Relaxed structures from a DFT study of ZnEt2 adsorbed on fluorinated anatase TiO2(101), with 5.2 terminal F and 5.2 bridging F per nm²

They can include metastable forms and reference structures, such as a clean host or a free molecule. Learned potentials proposed many of the starting structures, and made any amorphous part.

A slab (C4F24H10O84Ti48Zn), relaxed in r2SCAN+rVV10 with the first 42 atoms held:
171
Lattice="11.3252 0 0 0 10.2475 0 0 0 39" pbc="T T F"
F 3.767 3.546 5.002
F 7.538 3.544 5.002
F 11.314 3.545 5
F 1.879 8.669 5.002
F 5.65 8.667 5.001
F 9.429 8.669 5.001
F 3.764 1.224 6.089
F 7.542 1.224 6.09
F 11.317 1.224 6.089
F 1.877 6.347 6.089
F 5.652 6.347 6.089
F 9.429 6.348 6.089
Ti 3.766 3.128 6.697
Ti 7.542 3.128 6.697
Ti 11.317 3.127 6.695
Ti 1.878 8.25 6.697
Ti 5.652 8.25 6.696
Ti 9.428 8.251 6.696
O 1.878 3.411 6.979
O 5.653 3.412 6.982
O 9.428 3.411 6.98
O 3.765 8.535 6.982
O 7.541 8.535 6.98
O 11.316 8.536 6.98
O 3.765 4.921 7.495
O 7.541 4.921 7.494
O 11.316 4.92 7.494
O 1.878 10.044 7.495
O 5.653 10.044 7.493
O 9.428 10.045 7.494
Ti 3.766 0.142 7.724
Ti 7.541 0.141 7.724
Ti 11.317 0.142 7.724
Ti 1.879 5.265 7.725
Ti 5.654 5.265 7.725
Ti 9.43 5.266 7.725
O 3.767 1.957 8.402
O 7.542 1.957 8.403
O 11.316 1.958 8.403
O 1.879 7.081 8.402
O 5.655 7.081 8.403
O 9.43 7.081 8.403
O 1.878 4.924 9.574
O 5.653 4.923 9.572
O 9.43 4.923 9.572
O 3.765 10.047 9.573
O 7.54 10.047 9.57
O 11.317 10.047 9.572
Ti 3.765 1.677 10.266
Ti 7.542 1.679 10.264
Ti 11.318 1.677 10.266
Ti 1.879 6.798 10.266
Ti 5.651 6.803 10.267
Ti 9.432 6.803 10.267
O 1.879 2.025 10.463
O 5.653 2.025 10.462
O 9.43 2.025 10.462
O 3.765 7.147 10.464
O 7.542 7.146 10.464
O 11.318 7.147 10.464
O 3.766 3.504 11.046
O 7.541 3.506 11.043
O 11.317 3.504 11.046
O 1.879 8.629 11.045
O 5.652 8.629 11.04
O 9.431 8.629 11.039
Ti 1.879 3.857 11.218
Ti 5.653 3.859 11.204
Ti 9.43 3.859 11.204
Ti 3.764 8.983 11.214
Ti 7.541 8.978 11.206
Ti 11.319 8.983 11.214
O 3.764 0.589 11.912
O 7.542 0.59 11.907
O 11.32 0.589 11.912
O 1.879 5.713 11.916
O 5.649 5.713 11.913
O 9.434 5.714 11.913
O 1.879 3.552 13.115
O 5.654 3.552 13.107
O 9.43 3.553 13.107
O 3.767 8.678 13.112
O 7.541 8.675 13.098
O 11.316 8.678 13.112
Ti 3.763 0.286 13.776
Ti 7.542 0.29 13.764
Ti 11.321 0.286 13.776
Ti 1.879 5.404 13.778
Ti 5.65 5.416 13.775
Ti 9.433 5.417 13.775
O 1.879 0.642 13.975
O 5.654 0.646 13.966
O 9.43 0.647 13.965
O 3.765 5.765 13.983
O 7.542 5.765 13.967
O 11.319 5.765 13.982
O 3.766 2.117 14.57
O 7.542 2.115 14.576
O 11.318 2.118 14.57
O 1.879 7.243 14.567
O 5.651 7.24 14.566
O 9.432 7.241 14.565
Ti 1.879 2.463 14.747
Ti 5.652 2.47 14.705
Ti 9.431 2.471 14.704
Ti 3.762 7.592 14.739
Ti 7.542 7.585 14.72
Ti 11.321 7.592 14.739
O 5.659 4.346 15.443
O 9.424 4.348 15.441
O 3.761 9.479 15.449
O 7.543 9.467 15.417
O 11.322 9.479 15.448
O 1.879 4.345 15.453
O 5.63 2.186 16.63
O 9.453 2.189 16.627
O 0.003 7.323 16.64
O 3.754 7.323 16.64
O 7.542 7.317 16.621
O 1.881 2.184 16.652
Ti 7.542 9.164 17.231
Ti 1.88 4.016 17.27
Ti 5.646 4.053 17.263
Ti 9.436 4.056 17.263
Ti 0.002 9.145 17.265
Ti 3.758 9.143 17.266
O 3.763 4.375 17.524
O 7.541 4.37 17.53
O 11.32 4.377 17.523
O 1.881 9.516 17.524
O 5.649 9.51 17.49
O 9.435 9.504 17.497
O 7.544 0.775 17.93
O 5.653 5.883 18.031
O 9.429 5.886 18.032
O 3.783 0.745 18.137
O 11.303 0.746 18.127
O 1.879 5.879 18.083
Ti 5.654 1.073 18.209
Ti 9.43 1.075 18.204
Ti 0.001 6.168 18.329
Ti 3.758 6.168 18.332
Ti 7.541 6.177 18.286
Ti 1.879 1.048 18.359
F 5.643 2.942 18.924
F 9.443 2.944 18.918
F 3.781 8.067 18.941
F 7.531 8.105 18.912
F 11.312 8.07 18.941
F 1.877 2.945 18.951
F 5.962 0.641 20.011
F 9.145 0.652 20.007
F 3.807 5.748 20.039
F 7.539 5.813 20.018
F 11.268 5.755 20.039
F 1.873 0.625 20.066
H 9.386 8.195 20.727
H 6.906 3.223 21.032
Zn 7.551 0.294 21.311
H 8.656 3.156 21.299
H 6.919 8.174 21.399
C 7.683 3.107 21.789
C 9.082 8.124 21.771
H 9.124 7.058 22.034
C 7.691 8.649 22.008
H 7.611 3.993 22.437
H 9.831 8.638 22.377
C 7.512 1.864 22.618
H 6.538 1.748 23.09
H 7.393 8.693 23.054
H 8.321 1.65 23.315
